Relaxed structures: P4/nmm LaOBr(001) on R-3m KYS2(10-14)

2 cells of LaOBr(001) on 1 of KYS2(10-14), with [100] along [1-210]; the film is strained by +4.2% and −2.8% in the plane and −0.7% along its normal. The learned potential PET-MAD placed the film on the substrate, for up to three pairs of terminations. DFT then relaxed up to 6 Å on each side of the interface, with the rest of the substrate held and the rest of the film rigid, and the same atoms of each slab alone.

The interface (12 Br, 7 K, 12 La, 12 O, 14 S and 7 Y atoms), relaxed in r2SCAN+rVV10:
64
Lattice="4.0265 0 0 0 8.6315 0 0 0 56" pbc="T T F"
K 0.005 5.948 7.564
S 2.016 8.435 7.558
Y 0 1.541 7.941
S 2.015 3.459 7.91
S 0.001 1.663 10.586
Y 2.013 3.578 10.658
K 2.015 7.832 10.658
S 4.026 5.428 10.837
S 2.013 3.556 13.434
K 0 1.118 13.613
Y 0 5.434 13.613
S 2.013 7.311 13.792
S 0 5.435 16.372
K 2.013 2.996 16.551
Y 2.013 7.312 16.551
S 0 0.558 16.73
S 2.013 7.313 19.31
Y 0 0.559 19.489
K 0 4.875 19.489
S 2.013 2.437 19.668
S 4.026 0.566 22.238
Y 2.012 2.437 22.444
K 2.012 6.767 22.473
S 4.025 4.335 22.582
S 2.011 2.46 25.185
Y 4.024 4.369 25.282
K 4.025 8.621 25.288
S 2.011 6.133 25.728
Br 4.021 3.987 28.256
Br 4.02 8.489 28.338
La 2.007 6.253 29.697
La 2.006 1.923 29.81
O 2.007 4.107 30.922
O 4.02 6.239 30.898
O 4.02 1.941 30.996
O 2.006 8.388 30.954
La 4.02 4.109 32.131
La 4.02 8.386 32.138
Br 2.007 1.931 33.606
Br 2.007 6.247 33.606
Br 4.02 4.089 35.609
Br 4.02 8.405 35.609
La 2.007 1.932 37.094
La 2.007 6.247 37.094
O 4.02 1.932 38.285
O 2.007 4.09 38.278
O 4.02 6.247 38.285
O 2.007 8.405 38.278
La 4.02 4.09 39.47
La 4.02 8.405 39.47
Br 2.007 1.931 40.954
Br 2.007 6.247 40.954
Br 4.02 4.089 42.956
Br 4.02 8.405 42.956
La 2.007 1.934 44.434
La 2.007 6.25 44.434
O 4.026 1.934 45.632
O 2.01 4.089 45.627
O 4.026 6.249 45.632
O 2.01 8.405 45.627
La 4.022 4.088 46.818
La 4.022 8.404 46.818
Br 2.004 1.932 48.393
Br 2.004 6.247 48.393

The strained slab of P4/nmm LaOBr(001) alone (12 Br, 12 La and 12 O atoms), relaxed in r2SCAN+rVV10:
36
Lattice="4.0265 0 0 0 8.6315 0 0 0 33.6" pbc="T T F"
Br 4.016 4.107 6.696
Br 4.016 8.423 6.696
La 2.003 1.95 8.271
La 2.003 6.265 8.271
O 2.004 4.108 9.449
O 2.004 8.424 9.449
O 4.017 1.95 9.462
O 4.017 6.265 9.462
La 4.017 4.108 10.642
La 4.017 8.424 10.642
Br 2.004 1.949 12.125
Br 2.004 6.265 12.125
Br 4.018 4.107 14.128
Br 4.018 8.423 14.128
La 2.004 1.95 15.613
La 2.004 6.266 15.613
O 4.017 1.95 16.804
O 2.004 4.107 16.797
O 4.017 6.266 16.804
O 2.004 8.423 16.797
La 4.017 4.107 17.988
La 4.017 8.423 17.988
Br 2.004 1.949 19.473
Br 2.004 6.265 19.473
Br 4.018 4.107 21.475
Br 4.018 8.423 21.475
La 2.005 1.952 22.952
La 2.005 6.268 22.952
O 2.007 4.107 24.146
O 2.007 8.423 24.146
O 4.023 1.952 24.151
O 4.023 6.267 24.151
La 4.02 4.106 25.337
La 4.02 8.422 25.337
Br 2.001 1.95 26.912
Br 2.001 6.266 26.912
